Relaxed structures from a DFT study of an adlayer of NH on Si-terminated IrSi(011) (axes b < a < c)

They can include metastable forms and reference structures, such as a clean host or a free molecule. Learned potentials proposed many of the starting structures, and made any amorphous part.

A slab (H20Ir48N20Si48), relaxed in rev-vdW-DF2 with the first 48 atoms held:
136
Lattice="13.176 0 0 -5.5698 11.9409 0 0 0 25" pbc="T T F"
Si 6.923 2.416 6
Si -0.296 2.818 6
Si 2.237 5.401 6
Si 8.194 5.803 6
Si -2.449 8.386 6
Si 3.507 8.788 6
Si 6.04 11.371 6
Si -1.179 11.774 6
Ir 0.398 0.6 6.788
Ir 4.62 2.107 6.788
Ir 8.888 3.585 6.788
Ir -0.066 5.092 6.788
Ir 4.201 6.571 6.788
Ir 8.423 8.078 6.788
Ir -0.485 9.556 6.788
Ir 3.737 11.063 6.788
Ir 6.696 0.194 7.05
Ir 10.963 1.672 7.05
Ir 2.009 3.179 7.05
Ir 6.277 4.657 7.05
Ir -2.677 6.164 7.05
Ir 1.59 7.643 7.05
Ir 5.812 9.15 7.05
Ir -3.096 10.628 7.05
Si 2.703 0.961 7.837
Si 8.66 1.364 7.837
Si 11.193 3.947 7.837
Si 3.973 4.349 7.837
Si 6.506 6.932 7.837
Si -0.713 7.334 7.837
Si 1.82 9.917 7.837
Si 7.777 10.319 7.837
Si 12.434 0.724 8.916
Si 5.215 1.126 8.916
Si 7.747 3.709 8.916
Si 0.528 4.111 8.916
Si 3.061 6.694 8.916
Si 9.018 7.096 8.916
Si -1.625 9.68 8.916
Si 4.331 10.082 8.916
Ir 10.131 0.415 9.704
Ir 1.222 1.894 9.704
Ir 5.444 3.401 9.704
Ir 9.712 4.879 9.704
Ir 0.758 6.386 9.704
Ir 5.025 7.864 9.704
Ir -3.929 9.371 9.704
Ir 0.339 10.849 9.704
Ir 2.406 8.874 9.886
Ir -2.271 11.864 9.876
Ir 7.519 1.497 9.959
Ir 11.771 2.936 10.018
Ir 2.814 4.466 9.968
Ir 7.092 5.948 10.031
Ir -1.861 7.468 10.006
Ir 6.616 10.451 10.002
Si 3.479 2.273 10.581
Si 2.645 11.205 10.633
Si -1.163 5.243 10.678
Si 0.126 8.608 10.683
Si -4.549 11.597 10.665
Si 9.502 2.646 10.779
Si 4.807 5.626 10.768
Si 7.301 8.245 10.793
Si -0.168 1.725 11.753
Si 5.943 2.287 11.797
Si 8.395 4.848 11.778
Si 1.237 5.219 11.779
Si 3.829 7.75 11.782
Si -3.411 8.24 11.834
Si -0.894 10.758 11.79
Si 4.992 11.192 11.83
Ir 1.854 2.785 12.282
Ir 4.029 1.032 12.445
Ir -2.714 5.953 12.427
Ir 1.433 7.572 12.374
Ir -3.21 10.521 12.359
Ir 1.037 11.871 12.376
Ir 5.725 8.989 12.546
Ir 10.746 1.478 12.58
Ir -0.602 4.028 12.642
Ir 6.039 4.536 12.558
Ir 3.119 10.081 12.571
Ir 7.308 11.47 12.638
Ir 8.162 2.643 12.688
Ir 3.415 5.524 12.677
Ir 7.913 7.117 12.746
Ir -1.159 8.617 12.775
N 0.996 1.268 13.641
N 2.81 3.817 13.81
N 7.518 1.034 13.857
N 11.094 3.085 13.887
N 6.469 6.097 13.942
N -0.057 7.216 13.857
N 1.967 8.838 13.905
Si 9.822 4.273 13.998
Si 5.122 7.198 14.117
Si 2.526 0.586 14.21
Si 4.089 2.65 14.177
Si -0.86 5.743 14.161
Si 8.502 9.875 14.214
Si 0.962 10.282 14.235
Si 3.142 11.727 14.274
H 0.371 1.654 14.361
N 5.522 3.597 14.413
N 10.23 0.581 14.469
H 2.089 4.11 14.496
N 8.535 8.158 14.484
H 6.913 1.374 14.616
N 8.498 3.501 14.65
N 3.802 6.268 14.618
H 2.662 8.512 14.583
N 5.342 8.793 14.638
N -0.667 9.735 14.554
N -3.182 10.801 14.57
N 0.196 4.537 14.739
N -2.553 5.765 14.68
H 0.332 7.684 14.686
N 7.316 10.991 14.704
H 11.462 2.715 14.773
H 6.856 5.679 14.797
H -2.221 10.386 14.777
H 7.571 3.805 14.961
H 5.212 4.392 14.999
H 10.098 6.583 15.035
H 6.346 11.02 15.027
H 10.078 1.37 15.116
H 2.963 6.646 15.059
H 7.895 7.896 15.247
H 6.121 9.169 15.183
N 3.354 1.564 15.382
H -0.209 3.856 15.393
H -0.717 9.106 15.37
N 2.02 11.016 15.478
H 2.374 10.365 16.184
H 3.051 1.781 16.334

A slab (H21Ir48N21Si48), relaxed in rev-vdW-DF2 with the first 48 atoms held:
138
Lattice="13.176 0 0 -5.5698 11.9409 0 0 0 25" pbc="T T F"
Si 6.923 2.416 6
Si -0.296 2.818 6
Si 2.237 5.401 6
Si 8.194 5.803 6
Si -2.449 8.386 6
Si 3.507 8.788 6
Si 6.04 11.371 6
Si -1.179 11.774 6
Ir 0.398 0.6 6.788
Ir 4.62 2.107 6.788
Ir 8.888 3.585 6.788
Ir -0.066 5.092 6.788
Ir 4.201 6.571 6.788
Ir 8.423 8.078 6.788
Ir -0.485 9.556 6.788
Ir 3.737 11.063 6.788
Ir 6.696 0.194 7.05
Ir 10.963 1.672 7.05
Ir 2.009 3.179 7.05
Ir 6.277 4.657 7.05
Ir -2.677 6.164 7.05
Ir 1.59 7.643 7.05
Ir 5.812 9.15 7.05
Ir -3.096 10.628 7.05
Si 2.703 0.961 7.837
Si 8.66 1.364 7.837
Si 11.193 3.947 7.837
Si 3.973 4.349 7.837
Si 6.506 6.932 7.837
Si -0.713 7.334 7.837
Si 1.82 9.917 7.837
Si 7.777 10.319 7.837
Si 12.434 0.724 8.916
Si 5.215 1.126 8.916
Si 7.747 3.709 8.916
Si 0.528 4.111 8.916
Si 3.061 6.694 8.916
Si 9.018 7.096 8.916
Si -1.625 9.68 8.916
Si 4.331 10.082 8.916
Ir 10.131 0.415 9.704
Ir 1.222 1.894 9.704
Ir 5.444 3.401 9.704
Ir 9.712 4.879 9.704
Ir 0.758 6.386 9.704
Ir 5.025 7.864 9.704
Ir -3.929 9.371 9.704
Ir 0.339 10.849 9.704
Ir 7.501 1.48 9.934
Ir 2.399 8.87 9.885
Ir -2.276 11.859 9.873
Ir 11.75 2.936 9.982
Ir 2.813 4.462 9.994
Ir 7.094 5.935 10.021
Ir -1.862 7.446 9.961
Ir 6.625 10.452 9.995
Si 3.477 2.259 10.593
Si 2.649 11.199 10.641
Si -1.165 5.244 10.71
Si 0.1 8.617 10.674
Si -4.554 11.611 10.713
Si 9.461 2.666 10.755
Si 4.819 5.618 10.765
Si 7.307 8.235 10.758
Si -0.209 1.784 11.712
Si 3.801 7.751 11.744
Si 5.922 2.277 11.787
Si 8.423 4.819 11.824
Si 1.226 5.186 11.793
Si -3.439 8.233 11.777
Si -0.86 10.662 11.839
Si 5.038 11.193 11.836
Ir 1.839 2.73 12.292
Ir 1.425 7.542 12.339
Ir 4.038 0.992 12.445
Ir -3.178 10.499 12.377
Ir 1.035 11.852 12.388
Ir 10.702 1.508 12.512
Ir -2.75 5.928 12.45
Ir 5.697 8.946 12.457
Ir 6.04 4.546 12.564
Ir 3.153 10.095 12.573
Ir 8.111 2.606 12.659
Ir -0.611 4.042 12.66
Ir 3.419 5.553 12.665
Ir 7.881 7.104 12.717
Ir 7.35 11.578 12.696
Ir -1.135 8.476 12.88
N 0.97 1.173 13.74
N 2.81 3.813 13.78
N 0.103 7.099 13.81
N 7.469 1.02 13.886
N 11.173 2.986 13.864
N 6.444 6.111 13.934
N 1.989 8.826 13.855
N -2.24 7.17 14.09
Si 5.099 7.216 14.128
Si 2.559 0.569 14.227
Si 4.088 2.651 14.157
Si 8.515 9.891 14.211
Si 0.975 10.238 14.244
Si 10.012 4.27 14.269
Si 3.124 11.734 14.273
N 10.175 0.661 14.412
H 0.413 1.67 14.446
N 5.526 3.589 14.396
H 2.078 4.138 14.446
Si -1.08 5.819 14.44
N 8.408 8.18 14.441
N 8.558 3.457 14.52
H -3.134 7.488 14.534
H 2.67 8.478 14.537
N 5.288 8.835 14.515
H 6.856 1.355 14.639
N 0.204 4.616 14.584
N 3.797 6.263 14.636
H 0.491 7.6 14.628
N -0.634 9.65 14.61
N -3.151 10.781 14.598
H 11.583 2.568 14.71
H 6.86 5.701 14.781
H -2.2 10.349 14.825
N 7.152 10.725 14.786
H 5.935 9.583 14.916
H 9.963 1.482 15.002
H 7.686 3.752 14.968
H 5.237 4.371 15.008
H 2.948 6.636 15.063
H -0.125 3.896 15.247
H 7.691 8 15.157
N 3.37 1.576 15.382
H -0.66 9.03 15.434
H 7.206 11.533 15.41
N 2.035 10.976 15.479
N -2.276 5.014 15.58
H 10.359 5.68 16.141
H 2.41 10.329 16.178
H 3.067 1.814 16.33

A slab (H21Ir48N21Si48), relaxed in rev-vdW-DF2 with the first 48 atoms held:
138
Lattice="13.176 0 0 -5.5698 11.9409 0 0 0 25" pbc="T T F"
Si 6.923 2.416 6
Si -0.296 2.818 6
Si 2.237 5.401 6
Si 8.194 5.803 6
Si -2.449 8.386 6
Si 3.507 8.788 6
Si 6.04 11.371 6
Si -1.179 11.774 6
Ir 0.398 0.6 6.788
Ir 4.62 2.107 6.788
Ir 8.888 3.585 6.788
Ir -0.066 5.092 6.788
Ir 4.201 6.571 6.788
Ir 8.423 8.078 6.788
Ir -0.485 9.556 6.788
Ir 3.737 11.063 6.788
Ir 6.696 0.194 7.05
Ir 10.963 1.672 7.05
Ir 2.009 3.179 7.05
Ir 6.277 4.657 7.05
Ir -2.677 6.164 7.05
Ir 1.59 7.643 7.05
Ir 5.812 9.15 7.05
Ir -3.096 10.628 7.05
Si 2.703 0.961 7.837
Si 8.66 1.364 7.837
Si 11.193 3.947 7.837
Si 3.973 4.349 7.837
Si 6.506 6.932 7.837
Si -0.713 7.334 7.837
Si 1.82 9.917 7.837
Si 7.777 10.319 7.837
Si 12.434 0.724 8.916
Si 5.215 1.126 8.916
Si 7.747 3.709 8.916
Si 0.528 4.111 8.916
Si 3.061 6.694 8.916
Si 9.018 7.096 8.916
Si -1.625 9.68 8.916
Si 4.331 10.082 8.916
Ir 10.131 0.415 9.704
Ir 1.222 1.894 9.704
Ir 5.444 3.401 9.704
Ir 9.712 4.879 9.704
Ir 0.758 6.386 9.704
Ir 5.025 7.864 9.704
Ir -3.929 9.371 9.704
Ir 0.339 10.849 9.704
Ir 7.48 1.462 9.853
Ir 2.844 4.529 9.895
Ir -2.274 11.887 9.922
Ir 11.778 2.962 10
Ir 6.663 10.429 9.979
Ir 7.077 5.948 10.084
Ir -1.835 7.478 10.101
Ir 2.419 8.924 10.085
Si 3.481 2.271 10.589
Si 9.466 2.663 10.598
Si -4.561 11.645 10.705
Si -1.176 5.252 10.763
Si 7.367 8.218 10.794
Si 2.639 11.235 10.771
Si 4.858 5.504 10.947
Si 0.186 8.581 10.877
Si -0.875 10.801 11.737
Si 5.18 11.198 11.694
Si -0.009 1.915 11.773
Si 1.185 5.43 11.841
Si 3.792 7.761 11.766
Si -3.379 8.232 11.839
Si 5.745 2.514 11.88
Si 8.405 4.896 11.867
Ir 1.948 3.12 12.188
Ir 6.64 0.295 12.312
Ir 10.625 1.454 12.318
Ir 8.114 2.663 12.448
Ir -3.249 10.569 12.428
Ir -2.746 5.897 12.518
Ir 5.811 9.051 12.464
Ir 3.913 1.07 12.629
Ir 7.371 11.75 12.644
Ir -0.682 4.014 12.726
Ir 7.89 7.113 12.843
Ir -1.126 8.743 12.832
Ir 3.329 10.107 12.762
Ir 6.123 4.561 12.95
Ir 3.478 5.626 12.918
Ir 1.497 7.677 12.926
N 4.046 11.936 13.748
N 11.119 2.743 13.856
N 2.635 3.919 13.921
N -1.625 6.999 13.947
N 1.69 9.524 13.881
N 6.997 10.064 13.946
N 5.266 0.22 13.973
Si 8.643 9.527 14.052
Si 9.484 3.347 14.194
Si -0.077 6.241 14.178
N 6.396 6.362 14.159
Si 4.797 7.045 14.248
N 4.618 8.77 14.212
N 0.458 0.814 14.347
Si 8.132 0.792 14.341
H 0.276 1.825 14.29
Si 3.842 2.719 14.337
Si 2.181 0.578 14.357
N 9.827 5.008 14.441
Si 0.482 10.678 14.511
H 4.738 11.717 14.48
H 11.593 2.258 14.628
N 5.383 3.508 14.619
H 1.856 4.188 14.552
N -0.08 4.588 14.626
N 8.792 7.914 14.613
H 5.547 0.935 14.657
H -2.307 7.179 14.7
H 2.208 9.242 14.734
N -3.357 10.744 14.651
H 9.111 5.637 14.813
N -0.865 9.628 14.822
H 6.522 10.378 14.799
N 1.171 7.125 14.949
H -2.406 10.334 14.936
H 5.024 9.267 15.014
H 6.767 6.055 15.069
N 3.821 6.022 15.158
N 8.749 2.16 15.322
H 5.21 4.234 15.336
H -0.868 4.382 15.258
H 2.89 6.409 15.41
H 8.153 7.743 15.402
N 1.66 11.663 15.444
N 3.054 1.613 15.486
H 0.92 7.973 15.466
H -0.747 8.835 15.458
H 8.08 2.512 16.014
H 2.662 1.903 16.386
H 2.049 11.433 16.359

A slab (H21Ir48N21Si48), relaxed in rev-vdW-DF2 with the first 48 atoms held:
138
Lattice="13.176 0 0 -5.5698 11.9409 0 0 0 25" pbc="T T F"
Si 6.923 2.416 6
Si -0.296 2.818 6
Si 2.237 5.401 6
Si 8.194 5.803 6
Si -2.449 8.386 6
Si 3.507 8.788 6
Si 6.04 11.371 6
Si -1.179 11.774 6
Ir 0.398 0.6 6.788
Ir 4.62 2.107 6.788
Ir 8.888 3.585 6.788
Ir -0.066 5.092 6.788
Ir 4.201 6.571 6.788
Ir 8.423 8.078 6.788
Ir -0.485 9.556 6.788
Ir 3.737 11.063 6.788
Ir 6.696 0.194 7.05
Ir 10.963 1.672 7.05
Ir 2.009 3.179 7.05
Ir 6.277 4.657 7.05
Ir -2.677 6.164 7.05
Ir 1.59 7.643 7.05
Ir 5.812 9.15 7.05
Ir -3.096 10.628 7.05
Si 2.703 0.961 7.837
Si 8.66 1.364 7.837
Si 11.193 3.947 7.837
Si 3.973 4.349 7.837
Si 6.506 6.932 7.837
Si -0.713 7.334 7.837
Si 1.82 9.917 7.837
Si 7.777 10.319 7.837
Si 12.434 0.724 8.916
Si 5.215 1.126 8.916
Si 7.747 3.709 8.916
Si 0.528 4.111 8.916
Si 3.061 6.694 8.916
Si 9.018 7.096 8.916
Si -1.625 9.68 8.916
Si 4.331 10.082 8.916
Ir 10.131 0.415 9.704
Ir 1.222 1.894 9.704
Ir 5.444 3.401 9.704
Ir 9.712 4.879 9.704
Ir 0.758 6.386 9.704
Ir 5.025 7.864 9.704
Ir -3.929 9.371 9.704
Ir 0.339 10.849 9.704
Ir 7.504 1.476 9.937
Ir 2.399 8.871 9.88
Ir -2.275 11.855 9.86
Ir 11.745 2.933 9.988
Ir 2.809 4.458 9.985
Ir 7.088 5.934 10.019
Ir -1.866 7.437 9.962
Ir 6.616 10.444 10.017
Si 3.478 2.258 10.588
Si 9.444 2.671 10.747
Si -1.159 5.238 10.716
Si 4.8 5.625 10.748
Si 0.096 8.614 10.666
Si 2.661 11.196 10.656
Si -4.545 11.608 10.689
Si 7.308 8.236 10.767
Si -0.208 1.783 11.708
Si 5.934 2.239 11.779
Si 8.429 4.85 11.808
Si 1.223 5.177 11.778
Si 3.798 7.769 11.75
Si -3.445 8.221 11.781
Si -0.841 10.644 11.861
Si 5.041 11.151 11.868
Ir 1.847 2.731 12.29
Ir 1.413 7.525 12.312
Ir 4.026 0.967 12.424
Ir -3.17 10.486 12.36
Ir 1.052 11.849 12.381
Ir 10.681 1.484 12.476
Ir 6.039 4.519 12.501
Ir -2.729 5.92 12.474
Ir 5.699 8.887 12.526
Ir 3.135 10.051 12.591
Ir 8.118 2.645 12.685
Ir -0.598 4.023 12.665
Ir 3.408 5.564 12.665
Ir 7.883 7.112 12.717
Ir 7.371 11.589 12.66
Ir -1.126 8.45 12.889
N 1.006 1.181 13.711
N 11.188 2.933 13.849
N 2.821 3.827 13.793
N 0.118 7.073 13.807
N 7.543 1.023 13.881
N 2.031 8.751 13.86
N 6.537 5.98 13.958
Si 4.065 2.624 14.138
Si 5.191 7.071 14.101
N -2.223 7.152 14.103
Si 2.571 0.545 14.221
Si 10.054 4.265 14.214
Si 8.519 9.889 14.204
Si 1.036 10.168 14.24
N 5.57 3.422 14.259
Si 3.151 11.706 14.296
N 10.195 0.62 14.445
H 0.416 1.593 14.446
H 2.046 4.136 14.428
N 8.421 8.177 14.443
N 8.484 3.638 14.468
Si -1.058 5.798 14.455
H 2.573 8.194 14.543
H 6.875 1.369 14.582
N 0.234 4.591 14.591
N 3.679 6.413 14.555
H -3.104 7.456 14.578
H 0.529 7.558 14.623
N 5.519 8.662 14.65
N -0.593 9.628 14.611
N -3.132 10.758 14.569
H 11.025 0.076 14.719
H 11.508 2.439 14.694
H 7.052 5.508 14.715
H -2.19 10.322 14.803
N 7.262 10.902 14.759
H 6.453 10.275 14.916
H 4.654 9.117 14.979
H 5.799 3.983 15.085
H 7.692 8.005 15.148
H 8.446 2.954 15.236
H -0.074 3.826 15.21
H 3.681 5.654 15.247
N 3.375 1.559 15.384
H -0.625 9.006 15.434
N -2.307 5.063 15.541
N 2.125 10.84 15.481
H 3 1.838 16.294
H -1.992 4.462 16.309
H 1.745 11.374 16.269

A slab (H21Ir48N21Si48), relaxed in rev-vdW-DF2 with the first 48 atoms held:
138
Lattice="13.176 0 0 -5.5698 11.9409 0 0 0 25" pbc="T T F"
Si 6.923 2.416 6
Si -0.296 2.818 6
Si 2.237 5.401 6
Si 8.194 5.803 6
Si -2.449 8.386 6
Si 3.507 8.788 6
Si 6.04 11.371 6
Si -1.179 11.774 6
Ir 0.398 0.6 6.788
Ir 4.62 2.107 6.788
Ir 8.888 3.585 6.788
Ir -0.066 5.092 6.788
Ir 4.201 6.571 6.788
Ir 8.423 8.078 6.788
Ir -0.485 9.556 6.788
Ir 3.737 11.063 6.788
Ir 6.696 0.194 7.05
Ir 10.963 1.672 7.05
Ir 2.009 3.179 7.05
Ir 6.277 4.657 7.05
Ir -2.677 6.164 7.05
Ir 1.59 7.643 7.05
Ir 5.812 9.15 7.05
Ir -3.096 10.628 7.05
Si 2.703 0.961 7.837
Si 8.66 1.364 7.837
Si 11.193 3.947 7.837
Si 3.973 4.349 7.837
Si 6.506 6.932 7.837
Si -0.713 7.334 7.837
Si 1.82 9.917 7.837
Si 7.777 10.319 7.837
Si 12.434 0.724 8.916
Si 5.215 1.126 8.916
Si 7.747 3.709 8.916
Si 0.528 4.111 8.916
Si 3.061 6.694 8.916
Si 9.018 7.096 8.916
Si -1.625 9.68 8.916
Si 4.331 10.082 8.916
Ir 10.131 0.415 9.704
Ir 1.222 1.894 9.704
Ir 5.444 3.401 9.704
Ir 9.712 4.879 9.704
Ir 0.758 6.386 9.704
Ir 5.025 7.864 9.704
Ir -3.929 9.371 9.704
Ir 0.339 10.849 9.704
Ir 7.504 1.487 9.941
Ir 2.389 8.862 9.883
Ir 6.599 10.427 9.937
Ir -2.267 11.869 9.863
Ir 11.761 2.925 9.993
Ir 2.813 4.458 9.995
Ir 7.105 5.945 10.038
Ir -1.862 7.446 9.965
Si 3.472 2.258 10.625
Si 2.622 11.2 10.621
Si -4.538 11.599 10.648
Si -1.16 5.237 10.717
Si 0.091 8.618 10.681
Si 9.486 2.659 10.767
Si 4.828 5.612 10.768
Si 7.308 8.239 10.766
Si -0.18 1.726 11.744
Si 3.772 7.747 11.735
Si 5.946 2.309 11.793
Si 8.449 4.831 11.834
Si 1.236 5.168 11.8
Si -3.427 8.27 11.791
Si -0.872 10.679 11.843
Si 4.943 11.17 11.775
Ir 1.403 7.527 12.342
Ir 1.851 2.724 12.372
Ir -3.202 10.552 12.361
Ir 1.03 11.863 12.389
Ir 4.065 1.03 12.482
Ir 10.738 1.468 12.533
Ir -2.743 5.942 12.469
Ir 5.67 8.918 12.481
Ir 3.11 10.067 12.55
Ir 7.214 11.392 12.495
Ir 6.099 4.588 12.579
Ir 8.143 2.605 12.66
Ir -0.609 4.027 12.652
Ir 3.433 5.559 12.666
Ir 7.894 7.176 12.75
Ir -1.154 8.491 12.89
N 2.916 3.793 13.801
N 0.078 7.114 13.815
N 7.529 1.007 13.87
N 11.193 2.962 13.879
N 1.976 8.813 13.86
N 6.492 6.141 13.97
H 0.363 1.253 14.149
N -2.256 7.183 14.111
N 1.255 1.754 14.195
Si 4.249 2.688 14.167
Si 5.122 7.21 14.151
Si -4.659 10.01 14.165
Si 0.969 10.238 14.237
Si 10.038 4.243 14.285
Si 3.15 11.694 14.267
N 10.243 0.544 14.442
Si 2.593 0.724 14.394
N 5.651 3.642 14.426
N 8.585 3.433 14.532
H 2.215 4.081 14.508
N 0.218 4.663 14.532
Si -1.088 5.826 14.459
N 8.41 8.313 14.48
H 2.655 8.461 14.543
N 7.302 11.152 14.502
H 6.953 1.356 14.646
N 3.811 6.268 14.63
H -3.139 7.525 14.553
H 0.475 7.612 14.631
N 5.269 8.834 14.588
N -0.648 9.681 14.614
N -3.152 10.909 14.593
H 11.663 2.577 14.71
H 6.908 5.719 14.811
H -2.216 10.438 14.797
H 7.704 3.745 14.95
H 6.401 11.401 14.939
H 5.336 4.407 15.047
H 10.1 1.346 15.075
H 2.965 6.62 15.079
H 5.998 9.316 15.111
H 0.034 3.873 15.165
H 7.747 8.083 15.229
H -0.688 9.067 15.443
N 3.7 1.57 15.467
N 2.032 10.972 15.474
N -2.263 5.007 15.593
H 4.447 1.039 15.926
H 10.361 5.656 16.162
H 2.39 10.324 16.181

A slab (H22Ir48N22Si48), relaxed in rev-vdW-DF2 with the first 48 atoms held:
140
Lattice="13.176 0 0 -5.5698 11.9409 0 0 0 25" pbc="T T F"
Si 6.923 2.416 6
Si -0.296 2.818 6
Si 2.237 5.401 6
Si 8.194 5.803 6
Si -2.449 8.386 6
Si 3.507 8.788 6
Si 6.04 11.371 6
Si -1.179 11.774 6
Ir 0.398 0.6 6.788
Ir 4.62 2.107 6.788
Ir 8.888 3.585 6.788
Ir -0.066 5.092 6.788
Ir 4.201 6.571 6.788
Ir 8.423 8.078 6.788
Ir -0.485 9.556 6.788
Ir 3.737 11.063 6.788
Ir 6.696 0.194 7.05
Ir 10.963 1.672 7.05
Ir 2.009 3.179 7.05
Ir 6.277 4.657 7.05
Ir -2.677 6.164 7.05
Ir 1.59 7.643 7.05
Ir 5.812 9.15 7.05
Ir -3.096 10.628 7.05
Si 2.703 0.961 7.837
Si 8.66 1.364 7.837
Si 11.193 3.947 7.837
Si 3.973 4.349 7.837
Si 6.506 6.932 7.837
Si -0.713 7.334 7.837
Si 1.82 9.917 7.837
Si 7.777 10.319 7.837
Si 12.434 0.724 8.916
Si 5.215 1.126 8.916
Si 7.747 3.709 8.916
Si 0.528 4.111 8.916
Si 3.061 6.694 8.916
Si 9.018 7.096 8.916
Si -1.625 9.68 8.916
Si 4.331 10.082 8.916
Ir 10.131 0.415 9.704
Ir 1.222 1.894 9.704
Ir 5.444 3.401 9.704
Ir 9.712 4.879 9.704
Ir 0.758 6.386 9.704
Ir 5.025 7.864 9.704
Ir -3.929 9.371 9.704
Ir 0.339 10.849 9.704
Ir 7.51 1.512 9.926
Ir 2.839 4.528 9.893
Ir -2.279 11.885 9.919
Ir 11.776 2.96 9.991
Ir 6.662 10.423 9.967
Ir 7.07 5.93 10.056
Ir -1.834 7.48 10.093
Ir 2.416 8.926 10.076
Si 3.464 2.27 10.587
Si 9.477 2.681 10.639
Si -4.565 11.643 10.694
Si -1.165 5.252 10.75
Si 7.376 8.196 10.789
Si 2.628 11.237 10.785
Si 0.18 8.592 10.867
Si 4.89 5.44 10.983
Si -0.909 10.826 11.735
Si 5.175 11.176 11.688
Si -0.032 1.899 11.761
Si 8.429 4.906 11.828
Si 1.193 5.446 11.84
Si 3.794 7.722 11.75
Si -3.381 8.217 11.836
Si 5.65 2.583 11.924
Ir 1.908 3.126 12.176
Ir 6.563 0.293 12.263
Ir 10.593 1.449 12.311
Ir 5.824 9.012 12.434
Ir -3.272 10.562 12.424
Ir 8.017 2.634 12.524
Ir -2.713 5.902 12.516
Ir 7.344 11.734 12.616
Ir 3.853 1.099 12.653
Ir -0.684 4.006 12.713
Ir 3.35 10.011 12.723
Ir -1.129 8.763 12.814
Ir 3.5 5.619 12.909
Ir 7.886 7.076 12.86
Ir 1.491 7.68 12.924
Ir 6.107 4.514 13.24
N 4.091 11.835 13.676
N 11.091 2.791 13.796
N 1.678 9.545 13.841
N 2.557 3.943 13.913
N -1.621 7.04 13.939
N 6.981 10.039 13.923
N 5.258 0.305 13.974
Si 8.625 9.505 14.042
Si -0.075 6.282 14.182
N 4.607 8.75 14.179
N 0.374 0.767 14.344
Si 8.279 0.788 14.348
H 0.185 1.777 14.313
N 7.642 3.683 14.316
N 6.411 6.39 14.256
Si 4.792 7.024 14.268
Si 2.093 0.543 14.361
Si 3.679 2.694 14.391
Si 9.475 3.398 14.369
Si 0.495 10.748 14.447
H 4.798 11.634 14.399
H 1.765 4.241 14.516
N 9.984 5.039 14.454
H 5.579 1.037 14.623
H 11.557 2.29 14.567
N -0.105 4.622 14.602
N 8.797 7.898 14.607
H -2.309 7.22 14.686
H 2.173 9.266 14.709
N -3.39 10.719 14.653
N 5.18 3.442 14.821
H 9.28 5.681 14.832
N -0.854 9.694 14.781
H 6.504 10.35 14.777
H 7.073 3.077 14.936
H -2.422 10.338 14.928
N 1.17 7.155 14.972
H 4.992 9.269 14.978
H -0.915 4.446 15.217
N 3.785 6.029 15.172
H 6.826 6.185 15.175
N 9.153 1.937 15.415
H 2.852 6.43 15.4
H 8.181 7.722 15.414
H -0.712 8.91 15.426
N 1.708 11.688 15.389
N 2.888 1.592 15.516
H 4.95 4.196 15.496
H 0.919 8.014 15.47
H 8.733 2.093 16.335
H 2.056 11.434 16.316
H 2.462 1.867 16.404
